Relaxed point defects in SnHfO4 (P2/m)

Each is one defect in a periodic cell, named by the atoms that it adds and removes. Nearby atoms may have rearranged, and its site needn't be the most stable one. Unless it was free, the lattice is the bulk crystal's, which may come from another functional.

One Hf vacancy (Hf29O120Sn30, charge -4), loosely relaxed in r2SCAN:
179
Lattice="0.0164 0 -9.6037 0 -9.6301 0 -23.9957 0 -0.001" pbc="T T T"
Hf -14.352 -6.42 -9.582
Sn -4.757 -6.418 -9.603
Hf -14.347 -3.209 -9.576
Hf -14.353 0 -9.583
Hf -9.629 -9.586 -9.538
Hf -9.629 -6.462 -9.538
O -20.194 -8.025 -8.695
O -15.376 -8.025 -8.684
O -10.374 -8.024 -8.675
O -5.647 -8.025 -8.655
O -0.916 -8.025 -8.682
O -20.193 -4.817 -8.695
O -15.424 -4.793 -8.719
O -0.917 -4.815 -8.682
O -20.193 -1.603 -8.695
O -15.425 -1.627 -8.718
O -0.917 -1.605 -8.682
O -10.45 -4.795 -8.649
O -5.636 -4.813 -8.648
O -10.449 -1.624 -8.649
O -5.636 -1.606 -8.649
O -13.003 -6.194 -8.263
O -13.004 -0.226 -8.264
O -12.927 -3.209 -8.175
O -17.796 -9.62 -8.133
O -3.279 -9.629 -8.134
O -22.555 -6.42 -8.115
O -17.796 -6.431 -8.134
O -8.024 -6.401 -8.141
O -3.279 -6.421 -8.134
O -22.553 -3.21 -8.116
O -17.82 -3.211 -8.125
O -8.033 -3.21 -8.135
O -3.277 -3.21 -8.135
O -22.555 0 -8.115
O -8.024 -0.016 -8.142
Sn -21.598 -8.026 -7.203
Hf -16.78 -8.025 -7.212
Hf -7.192 -8.024 -7.195
Sn -2.373 -8.025 -7.203
Hf -11.984 -4.907 -7.202
Sn -21.597 -4.815 -7.203
Hf -16.804 -4.813 -7.234
Hf -7.165 -4.812 -7.172
Sn -2.374 -4.814 -7.204
Sn -21.597 -1.604 -7.202
Hf -16.805 -1.607 -7.233
Hf -7.165 -1.606 -7.173
Sn -2.375 -1.604 -7.204
Hf -11.984 -1.511 -7.202
O -20.691 -9.629 -6.273
O -6.174 -9.618 -6.274
O -20.691 -6.421 -6.273
O -15.946 -6.403 -6.266
O -6.175 -6.43 -6.273
O -1.416 -6.419 -6.292
O -20.693 -3.21 -6.272
O -15.938 -3.21 -6.272
O -6.15 -3.209 -6.281
O -1.417 -3.209 -6.291
O -15.946 -0.017 -6.266
O -1.415 0 -6.292
O -11.042 -3.21 -6.232
O -10.966 -6.194 -6.144
O -10.969 -0.224 -6.143
O -18.323 -8.025 -5.751
O -18.334 -4.813 -5.758
O -13.521 -4.794 -5.76
O -18.334 -1.606 -5.758
O -13.522 -1.626 -5.759
O -23.054 -8.024 -5.724
O -13.598 -8.025 -5.729
O -8.594 -8.024 -5.723
O -3.776 -8.024 -5.711
O -23.053 -4.815 -5.724
O -8.546 -4.793 -5.688
O -3.777 -4.816 -5.711
O -23.053 -1.605 -5.724
O -8.546 -1.625 -5.689
O -3.777 -1.602 -5.712
Hf -14.341 -9.591 -4.868
Hf -14.341 -6.458 -4.868
Sn -4.763 -9.629 -4.799
Sn -19.214 -6.419 -4.804
Hf -9.618 -6.42 -4.825
Sn -4.763 -6.42 -4.798
Sn 0.007 -6.419 -4.802
Sn -19.215 -3.21 -4.801
Hf -14.405 -3.21 -4.803
Hf -9.623 -3.208 -4.831
Sn -4.757 -3.21 -4.793
Sn 0.007 -3.21 -4.802
Sn -19.214 -0.001 -4.803
Hf -9.619 0 -4.826
Sn 0.007 0.001 -4.802
O -20.202 -8.025 -3.897
O -5.64 -8.024 -3.854
O -0.927 -8.025 -3.881
O -20.204 -4.815 -3.897
O -15.367 -4.806 -3.862
O -5.646 -4.814 -3.857
O -0.926 -4.815 -3.88
O -20.204 -1.606 -3.896
O -15.366 -1.615 -3.863
O -5.646 -1.605 -3.857
O -0.926 -1.605 -3.88
O -15.371 -8.026 -3.85
O -10.46 -8.025 -3.8
O -10.425 -4.792 -3.756
O -10.426 -1.628 -3.755
O -12.9 -6.416 -3.366
O -12.891 -3.21 -3.388
O -12.9 -0.004 -3.366
O -8.02 -9.628 -3.335
O -22.564 -6.422 -3.315
O -17.807 -6.417 -3.342
O -8.019 -6.42 -3.335
O -3.284 -6.419 -3.33
O -22.565 -3.21 -3.315
O -17.804 -3.211 -3.339
O -8.034 -3.209 -3.339
O -3.281 -3.21 -3.329
O -22.564 0.001 -3.315
O -17.807 -0.005 -3.342
O -3.284 0 -3.33
Sn -21.605 -8.026 -2.403
Hf -16.795 -8.026 -2.418
Hf -11.993 -8.024 -2.401
Hf -7.191 -8.024 -2.386
Sn -2.382 -8.025 -2.399
Sn -21.608 -4.816 -2.405
Hf -16.782 -4.816 -2.413
Hf -11.993 -4.814 -2.402
Hf -7.205 -4.814 -2.39
Sn -2.379 -4.815 -2.397
Sn -21.608 -1.604 -2.404
Hf -16.782 -1.605 -2.412
Hf -11.993 -1.606 -2.402
Hf -7.205 -1.603 -2.391
Sn -2.38 -1.603 -2.398
O -1.422 -9.628 -1.488
O -20.703 -6.419 -1.473
O -15.967 -6.422 -1.468
O -6.18 -6.414 -1.461
O -1.422 -6.421 -1.488
O -20.706 -3.21 -1.474
O -15.954 -3.211 -1.463
O -6.183 -3.208 -1.463
O -1.422 -3.209 -1.489
O -20.702 0 -1.473
O -15.967 0.001 -1.468
O -6.18 -0.003 -1.461
O -11.087 -6.415 -1.436
O -11.097 -3.209 -1.415
O -11.088 -0.004 -1.436
O -13.526 -8.025 -1.002
O -8.615 -8.023 -0.956
O -13.561 -4.791 -1.047
O -13.562 -1.628 -1.048
O -23.06 -8.024 -0.921
O -18.346 -8.025 -0.95
O -3.785 -8.024 -0.905
O -23.061 -4.815 -0.922
O -18.34 -4.814 -0.945
O -8.622 -4.806 -0.94
O -3.782 -4.814 -0.906
O -23.061 -1.604 -0.922
O -18.341 -1.605 -0.945
O -8.622 -1.611 -0.94
O -3.782 -1.605 -0.906
Sn -19.224 -9.629 -0.004
Sn -19.225 -6.42 -0.004
Sn 0.001 -6.419 0
Sn -19.23 -3.21 -0.009
Hf -9.581 -3.209 0
Sn -4.772 -3.21 -0.002
Sn 0.001 -3.21 0.001
Sn -4.773 0 0
Sn 0.001 0.001 0

One Hf vacancy (Hf29O120Sn30, charge -3, atomic moments summing to 0.8 μB), loosely relaxed in r2SCAN:
179
Lattice="0.0164 0 -9.6037 0 -9.6301 0 -23.9957 0 -0.001" pbc="T T T"
Hf -14.389 -9.622 -9.594
Hf -14.372 -6.426 -9.599
Hf -14.364 -3.212 -9.574
Hf -9.622 -9.583 -9.54
Hf -9.618 -6.458 -9.545
O -20.183 -8.025 -8.69
O -15.367 -8.025 -8.679
O -10.384 -8.017 -8.68
O -5.658 -8.025 -8.662
O -0.918 -8.025 -8.683
O -20.18 -4.817 -8.689
O -15.407 -4.805 -8.708
O -5.648 -4.812 -8.654
O -0.919 -4.815 -8.683
O -20.18 -1.604 -8.689
O -15.415 -1.623 -8.716
O -5.647 -1.606 -8.655
O -0.919 -1.605 -8.683
O -10.462 -4.796 -8.647
O -10.465 -1.622 -8.65
O -13.007 -6.201 -8.254
O -12.992 -0.22 -8.275
O -12.932 -3.21 -8.17
O -17.783 -9.621 -8.138
O -3.288 -9.629 -8.129
O -22.549 -6.42 -8.117
O -17.782 -6.432 -8.139
O -8.035 -6.401 -8.138
O -3.288 -6.421 -8.128
O -22.548 -3.21 -8.119
O -17.804 -3.214 -8.132
O -8.048 -3.207 -8.129
O -3.285 -3.209 -8.13
O -22.549 -0.001 -8.118
O -8.037 -0.015 -8.139
Sn -21.602 -8.026 -7.204
Hf -16.793 -8.027 -7.204
Hf -7.177 -8.023 -7.202
Sn -2.369 -8.025 -7.202
Hf -11.987 -4.891 -7.205
Sn -21.601 -4.815 -7.204
Hf -16.818 -4.815 -7.227
Hf -7.154 -4.812 -7.176
Sn -2.37 -4.814 -7.203
Sn -21.601 -1.604 -7.203
Hf -16.816 -1.608 -7.23
Hf -7.152 -1.604 -7.181
Sn -2.37 -1.604 -7.203
Hf -11.983 -1.529 -7.202
O -20.682 -9.629 -6.279
O -6.189 -9.618 -6.268
O -20.683 -6.421 -6.279
O -15.933 -6.404 -6.268
O -6.187 -6.429 -6.268
O -1.422 -6.419 -6.289
O -20.685 -3.21 -6.277
O -15.923 -3.212 -6.277
O -6.167 -3.206 -6.275
O -1.423 -3.209 -6.287
O -15.935 -0.018 -6.269
O -1.421 0 -6.289
O -11.039 -3.21 -6.236
O -10.966 -0.214 -6.153
O -10.978 -6.196 -6.131
O -18.323 -4.814 -5.752
O -13.505 -4.797 -5.756
O -18.322 -1.608 -5.752
O -13.509 -1.623 -5.759
O -23.052 -8.025 -5.723
O -18.312 -8.025 -5.745
O -13.584 -8.032 -5.727
O -8.603 -8.023 -5.728
O -3.787 -8.025 -5.716
O -23.051 -4.815 -5.723
O -8.555 -4.796 -5.691
O -3.79 -4.815 -5.718
O -23.051 -1.605 -5.723
O -8.565 -1.614 -5.699
O -3.79 -1.602 -5.718
Hf -14.352 -9.59 -4.862
Hf -14.348 -6.468 -4.867
Hf -9.597 -9.623 -4.806
Sn -4.758 -9.629 -4.799
Sn -19.223 -6.419 -4.802
Hf -9.583 -6.426 -4.813
Sn -4.757 -6.42 -4.799
Sn 0.008 -6.419 -4.802
Sn -19.224 -3.211 -4.8
Hf -14.418 -3.209 -4.8
Hf -9.607 -3.207 -4.832
Sn -4.753 -3.209 -4.793
Sn 0.008 -3.21 -4.803
Sn -19.222 -0.002 -4.803
Sn 0.008 0.001 -4.802
O -20.192 -8.026 -3.891
O -5.653 -8.024 -3.858
O -0.929 -8.025 -3.883
O -20.195 -4.815 -3.891
O -15.355 -4.81 -3.863
O -5.66 -4.814 -3.862
O -0.927 -4.815 -3.882
O -20.195 -1.606 -3.891
O -15.358 -1.615 -3.86
O -5.662 -1.605 -3.862
O -0.927 -1.605 -3.883
O -15.366 -8.026 -3.846
O -10.465 -8.024 -3.807
O -10.446 -4.8 -3.78
O -10.432 -1.625 -3.769
O -12.903 -6.417 -3.364
O -12.895 -3.207 -3.381
O -12.9 -0.006 -3.362
O -8.029 -9.627 -3.33
O -22.559 -6.422 -3.317
O -17.796 -6.415 -3.348
O -8.031 -6.419 -3.327
O -3.293 -6.419 -3.325
O -22.56 -3.21 -3.317
O -17.793 -3.213 -3.346
O -8.049 -3.21 -3.336
O -3.291 -3.21 -3.324
O -22.559 0.001 -3.317
O -17.797 -0.007 -3.348
O -3.294 0 -3.325
Sn -21.61 -8.026 -2.402
Hf -16.811 -8.025 -2.422
Hf -11.993 -8.025 -2.401
Hf -7.176 -8.024 -2.381
Sn -2.378 -8.025 -2.4
Sn -21.613 -4.816 -2.404
Hf -16.791 -4.815 -2.415
Hf -12.002 -4.816 -2.397
Hf -7.192 -4.812 -2.388
Sn -2.374 -4.815 -2.399
Sn -21.612 -1.604 -2.403
Hf -16.796 -1.608 -2.415
Hf -11.984 -1.603 -2.405
Hf -7.195 -1.605 -2.388
Sn -2.375 -1.603 -2.399
O -1.428 -9.628 -1.486
O -20.693 -6.419 -1.478
O -15.957 -6.423 -1.472
O -6.19 -6.413 -1.455
O -1.428 -6.421 -1.486
O -20.696 -3.21 -1.479
O -15.938 -3.21 -1.467
O -6.194 -3.207 -1.457
O -1.427 -3.209 -1.487
O -20.693 -0.001 -1.477
O -15.957 0 -1.476
O -6.191 -0.004 -1.455
O -11.087 -6.413 -1.441
O -11.092 -3.211 -1.421
O -11.084 -0.002 -1.439
O -13.523 -8.024 -0.997
O -8.622 -8.023 -0.957
O -13.555 -4.794 -1.035
O -13.541 -1.618 -1.022
O -23.058 -8.024 -0.919
O -18.334 -8.025 -0.945
O -3.795 -8.024 -0.912
O -23.06 -4.815 -0.921
O -18.325 -4.814 -0.941
O -8.628 -4.803 -0.943
O -3.792 -4.814 -0.912
O -23.06 -1.605 -0.92
O -18.327 -1.606 -0.941
O -8.631 -1.61 -0.941
O -3.791 -1.605 -0.912
Sn -19.229 -6.42 -0.005
Sn -4.765 -6.417 0.001
Sn 0.001 -6.419 0.001
Sn -19.234 -3.211 -0.01
Hf -9.569 -3.21 -0.003
Sn -4.763 -3.21 -0.003
Sn 0.001 -3.21 0.001
Sn -19.23 0 -0.003
Sn -4.764 -0.001 -0.001
Sn 0.001 0.001 0.001

One Sn vacancy (Hf30O120Sn29, charge -4), loosely relaxed in r2SCAN:
179
Lattice="0.0164 0 -9.6037 0 -9.6301 0 -23.9957 0 -0.001" pbc="T T T"
Sn -19.249 -6.475 -9.569
Hf -9.584 -6.421 -9.599
Sn 0.017 -6.418 -9.594
Sn -19.25 -3.152 -9.569
Hf -9.584 -3.21 -9.599
Sn 0.017 -3.213 -9.594
Sn -23.952 0 -9.597
Hf -14.457 0.001 -9.601
Hf -9.583 0 -9.602
O -15.268 -7.998 -8.656
O -10.474 -8.027 -8.652
O -5.691 -8.026 -8.688
O -0.97 -8.028 -8.698
O -15.269 -4.815 -8.662
O -10.471 -4.815 -8.65
O -5.691 -4.816 -8.687
O -0.99 -4.816 -8.714
O -15.269 -1.631 -8.656
O -10.475 -1.603 -8.652
O -5.691 -1.606 -8.688
O -0.971 -1.603 -8.699
O -20.168 -7.889 -8.558
O -20.16 -4.815 -8.647
O -20.17 -1.738 -8.56
O -17.593 -9.629 -8.164
O -12.869 -6.418 -8.164
O -12.869 -3.211 -8.163
O -12.89 0 -8.153
O -22.621 -6.393 -8.075
O -17.7 -6.381 -8.145
O -8.067 -6.421 -8.135
O -3.338 -6.422 -8.111
O -22.623 -3.238 -8.075
O -17.7 -3.247 -8.145
O -8.067 -3.21 -8.135
O -3.338 -3.21 -8.111
O -22.602 0 -8.078
O -8.067 -0.001 -8.135
O -3.338 -0.001 -8.109
Hf -16.901 -8.064 -7.281
Hf -16.903 -1.564 -7.281
Sn -21.567 -8.025 -7.218
Hf -12.024 -8.025 -7.194
Hf -7.153 -8.026 -7.204
Sn -2.363 -8.025 -7.202
Sn -21.596 -4.814 -7.198
Hf -16.804 -4.814 -7.201
Hf -12.02 -4.814 -7.191
Hf -7.154 -4.816 -7.204
Sn -2.367 -4.816 -7.2
Sn -21.566 -1.606 -7.219
Hf -12.024 -1.604 -7.194
Hf -7.153 -1.605 -7.204
Sn -2.363 -1.606 -7.202
O -15.854 -6.419 -6.26
O -11.019 -6.42 -6.267
O -6.211 -6.42 -6.268
O -1.472 -6.417 -6.266
O -15.854 -3.208 -6.26
O -11.019 -3.209 -6.267
O -6.211 -3.21 -6.268
O -1.472 -3.214 -6.266
O -11.019 0.001 -6.27
O -6.209 0 -6.268
O -1.473 -0.001 -6.267
O -20.761 -6.39 -6.166
O -20.761 -3.24 -6.166
O -20.757 0 -6.179
O -15.859 0.001 -6.246
O -23.104 -8.013 -5.775
O -18.314 -8.027 -5.761
O -18.313 -4.814 -5.775
O -23.103 -1.617 -5.775
O -18.315 -1.601 -5.761
O -13.427 -8.019 -5.737
O -8.615 -8.026 -5.737
O -3.829 -8.025 -5.734
O -23.102 -4.815 -5.734
O -13.432 -4.814 -5.739
O -8.615 -4.815 -5.739
O -3.831 -4.816 -5.733
O -13.427 -1.609 -5.737
O -8.615 -1.604 -5.737
O -3.829 -1.606 -5.734
Hf -14.463 -9.629 -4.804
Sn -23.962 -6.425 -4.805
Sn -19.22 -6.416 -4.8
Hf -14.468 -6.422 -4.795
Hf -9.581 -6.422 -4.81
Sn -4.754 -6.421 -4.806
Sn -23.962 -3.206 -4.805
Sn -19.22 -3.214 -4.8
Hf -14.468 -3.207 -4.795
Hf -9.581 -3.209 -4.81
Sn -4.754 -3.211 -4.806
Sn -23.955 -0.001 -4.835
Sn -19.24 0.001 -4.789
Hf -9.586 0 -4.807
Sn -4.751 -0.001 -4.807
O -20.129 -8.007 -3.853
O -10.476 -8.024 -3.857
O -5.702 -8.027 -3.878
O -0.964 -8.024 -3.912
O -10.47 -4.815 -3.856
O -5.703 -4.816 -3.878
O -0.948 -4.815 -3.886
O -20.129 -1.623 -3.854
O -10.476 -1.607 -3.857
O -5.702 -1.605 -3.878
O -0.964 -1.608 -3.912
O -15.268 -8.025 -3.841
O -20.113 -4.815 -3.82
O -15.288 -4.814 -3.845
O -15.268 -1.603 -3.841
O -17.723 -9.629 -3.392
O -17.668 -6.389 -3.449
O -12.876 -6.417 -3.353
O -17.669 -3.24 -3.447
O -12.876 -3.212 -3.352
O -22.587 -0.001 -3.36
O -12.868 0 -3.361
O -22.553 -6.434 -3.32
O -8.077 -6.421 -3.335
O -3.336 -6.421 -3.316
O -22.553 -3.197 -3.32
O -8.077 -3.21 -3.335
O -3.336 -3.211 -3.316
O -8.08 -0.001 -3.333
O -3.334 -0.001 -3.315
Sn -21.569 -8.051 -2.354
Hf -16.903 -8.021 -2.359
Hf -12.017 -8.026 -2.408
Hf -7.17 -8.026 -2.394
Sn -2.356 -8.027 -2.409
Sn -21.61 -4.815 -2.396
Hf -16.895 -4.815 -2.364
Hf -12.004 -4.815 -2.411
Hf -7.171 -4.815 -2.394
Sn -2.365 -4.816 -2.408
Sn -21.569 -1.579 -2.354
Hf -16.903 -1.605 -2.358
Hf -12.017 -1.603 -2.408
Hf -7.17 -1.605 -2.394
Sn -2.356 -1.604 -2.409
O -15.868 -9.628 -1.467
O -15.799 -6.386 -1.518
O -11.022 -6.424 -1.466
O -6.22 -6.42 -1.467
O -1.478 -6.42 -1.47
O -15.8 -3.243 -1.518
O -11.022 -3.205 -1.466
O -6.22 -3.211 -1.467
O -1.479 -3.211 -1.469
O -20.772 0 -1.483
O -11.02 0.001 -1.47
O -6.219 0 -1.467
O -1.469 0 -1.468
O -20.749 -6.4 -1.444
O -20.748 -3.23 -1.446
O -18.202 -7.75 -1.032
O -18.201 -1.875 -1.03
O -23.135 -8.011 -0.941
O -13.437 -8.04 -0.939
O -8.626 -8.024 -0.928
O -3.831 -8.026 -0.94
O -23.125 -4.815 -0.948
O -18.325 -4.813 -0.935
O -13.401 -4.814 -0.927
O -8.63 -4.815 -0.931
O -3.834 -4.815 -0.938
O -23.136 -1.619 -0.941
O -13.437 -1.589 -0.939
O -8.626 -1.606 -0.928
O -3.831 -1.606 -0.94
Hf -14.43 -6.418 -0.031
Sn -4.756 -6.421 -0.013
Hf -14.43 -3.211 -0.03
Sn -4.756 -3.21 -0.013
Sn -4.753 -0.001 -0.014

One Sn vacancy (Hf30O120Sn29, charge -3, atomic moments summing to 0.8 μB), loosely relaxed in r2SCAN:
179
Lattice="0.0164 0 -9.6037 0 -9.6301 0 -23.9957 0 -0.001" pbc="T T T"
Sn -19.221 -6.452 -9.595
Hf -9.58 -6.421 -9.6
Sn 0.011 -6.418 -9.595
Sn -19.226 -3.161 -9.587
Hf -9.581 -3.21 -9.599
Sn 0.012 -3.212 -9.595
Hf -9.58 0 -9.602
Sn 0.018 0 -9.594
O -15.282 -8.003 -8.66
O -10.477 -8.027 -8.652
O -5.685 -8.026 -8.682
O -0.957 -8.025 -8.689
O -20.159 -4.813 -8.666
O -15.289 -4.815 -8.666
O -5.685 -4.815 -8.681
O -0.972 -4.815 -8.703
O -15.281 -1.629 -8.66
O -10.477 -1.604 -8.652
O -5.685 -1.605 -8.682
O -0.958 -1.605 -8.69
O -20.172 -7.898 -8.574
O -10.473 -4.816 -8.65
O -20.192 -1.71 -8.601
O -12.879 -6.418 -8.161
O -12.878 -3.213 -8.162
O -12.896 0 -8.154
O -22.606 -6.403 -8.084
O -17.727 -6.391 -8.138
O -8.067 -6.421 -8.136
O -3.326 -6.421 -8.114
O -22.607 -3.23 -8.084
O -17.728 -3.238 -8.135
O -8.067 -3.21 -8.136
O -3.326 -3.209 -8.114
O -22.587 0.001 -8.096
O -17.62 -0.002 -8.138
O -8.067 0 -8.136
O -3.325 -0.001 -8.114
Hf -16.891 -8.07 -7.278
Hf -16.887 -1.56 -7.274
Sn -21.6 -8.03 -7.204
Hf -12.016 -8.026 -7.195
Hf -7.153 -8.026 -7.202
Sn -2.368 -8.025 -7.199
Sn -21.594 -4.815 -7.209
Hf -16.803 -4.815 -7.197
Hf -12.012 -4.815 -7.191
Hf -7.153 -4.815 -7.202
Sn -2.37 -4.815 -7.2
Sn -21.591 -1.605 -7.209
Hf -12.016 -1.605 -7.196
Hf -7.153 -1.605 -7.202
Sn -2.368 -1.605 -7.199
O -15.868 -6.417 -6.261
O -11.024 -6.421 -6.264
O -6.211 -6.42 -6.265
O -1.462 -6.418 -6.269
O -15.866 -3.213 -6.26
O -11.024 -3.209 -6.264
O -6.211 -3.21 -6.266
O -1.462 -3.213 -6.269
O -11.024 0 -6.267
O -6.209 0 -6.266
O -1.461 0 -6.269
O -15.863 -9.628 -6.243
O -20.73 -6.407 -6.21
O -20.737 -3.227 -6.201
O -20.746 0 -6.203
O -23.095 -8.019 -5.752
O -18.321 -8.026 -5.76
O -18.32 -4.815 -5.771
O -23.093 -1.61 -5.755
O -18.322 -1.605 -5.76
O -13.435 -8.023 -5.74
O -8.618 -8.026 -5.738
O -3.824 -8.025 -5.73
O -23.082 -4.817 -5.73
O -13.438 -4.815 -5.743
O -8.619 -4.815 -5.74
O -3.826 -4.815 -5.731
O -13.435 -1.607 -5.741
O -8.618 -1.604 -5.738
O -3.824 -1.606 -5.73
Sn -23.976 -6.42 -4.804
Sn -19.215 -6.417 -4.8
Hf -14.457 -6.427 -4.802
Hf -9.578 -6.422 -4.807
Sn -4.754 -6.42 -4.805
Sn -23.973 -3.21 -4.806
Sn -19.218 -3.214 -4.799
Hf -14.456 -3.204 -4.801
Hf -9.578 -3.209 -4.807
Sn -4.754 -3.211 -4.805
Sn -23.972 -0.002 -4.814
Sn -19.231 0 -4.799
Hf -14.458 0 -4.797
Hf -9.583 0 -4.804
Sn -4.753 -0.001 -4.806
O -20.147 -8.016 -3.857
O -10.478 -8.025 -3.855
O -5.696 -8.026 -3.875
O -0.952 -8.025 -3.896
O -10.474 -4.815 -3.855
O -5.697 -4.815 -3.875
O -0.942 -4.814 -3.882
O -20.147 -1.612 -3.854
O -10.478 -1.606 -3.855
O -5.696 -1.605 -3.875
O -0.952 -1.608 -3.897
O -15.283 -8.023 -3.844
O -20.141 -4.817 -3.842
O -15.294 -4.816 -3.849
O -15.282 -1.608 -3.846
O -17.685 -6.393 -3.435
O -12.884 -6.418 -3.354
O -17.686 -3.238 -3.436
O -12.883 -3.213 -3.353
O -17.731 0.001 -3.389
O -12.877 -0.001 -3.357
O -22.557 -6.428 -3.321
O -8.076 -6.421 -3.335
O -3.326 -6.42 -3.319
O -22.556 -3.201 -3.321
O -8.076 -3.21 -3.335
O -3.327 -3.211 -3.318
O -22.57 -0.001 -3.338
O -8.077 0 -3.334
O -3.326 -0.001 -3.319
Sn -21.588 -8.033 -2.368
Hf -16.894 -8.026 -2.358
Hf -12.014 -8.027 -2.407
Hf -7.167 -8.025 -2.394
Sn -2.368 -8.026 -2.407
Sn -21.616 -4.814 -2.397
Hf -16.863 -4.814 -2.383
Hf -12.003 -4.815 -2.411
Hf -7.168 -4.815 -2.393
Sn -2.37 -4.815 -2.404
Sn -21.586 -1.595 -2.363
Hf -16.893 -1.604 -2.358
Hf -12.013 -1.604 -2.407
Hf -7.167 -1.605 -2.394
Sn -2.367 -1.604 -2.407
O -20.718 -9.625 -1.483
O -15.817 -6.394 -1.51
O -11.029 -6.424 -1.464
O -6.219 -6.419 -1.463
O -1.468 -6.421 -1.472
O -15.812 -3.237 -1.514
O -11.03 -3.207 -1.463
O -6.219 -3.21 -1.463
O -1.468 -3.209 -1.471
O -15.873 0.001 -1.47
O -11.028 0 -1.465
O -6.218 0 -1.464
O -1.464 0 -1.472
O -20.743 -6.404 -1.446
O -20.741 -3.225 -1.447
O -18.222 -7.782 -1.031
O -18.216 -1.849 -1.032
O -23.111 -8.021 -0.929
O -13.445 -8.037 -0.94
O -8.629 -8.025 -0.931
O -3.828 -8.025 -0.935
O -23.113 -4.815 -0.94
O -18.315 -4.809 -0.946
O -13.416 -4.816 -0.93
O -8.632 -4.815 -0.933
O -3.828 -4.815 -0.933
O -23.113 -1.608 -0.931
O -13.444 -1.593 -0.94
O -8.629 -1.606 -0.931
O -3.827 -1.605 -0.935
Hf -14.427 -6.42 -0.027
Sn -4.757 -6.42 -0.009
Hf -14.426 -3.212 -0.028
Sn -4.756 -3.21 -0.009
Hf -14.464 -0.001 -0.002
Sn -4.755 0 -0.009
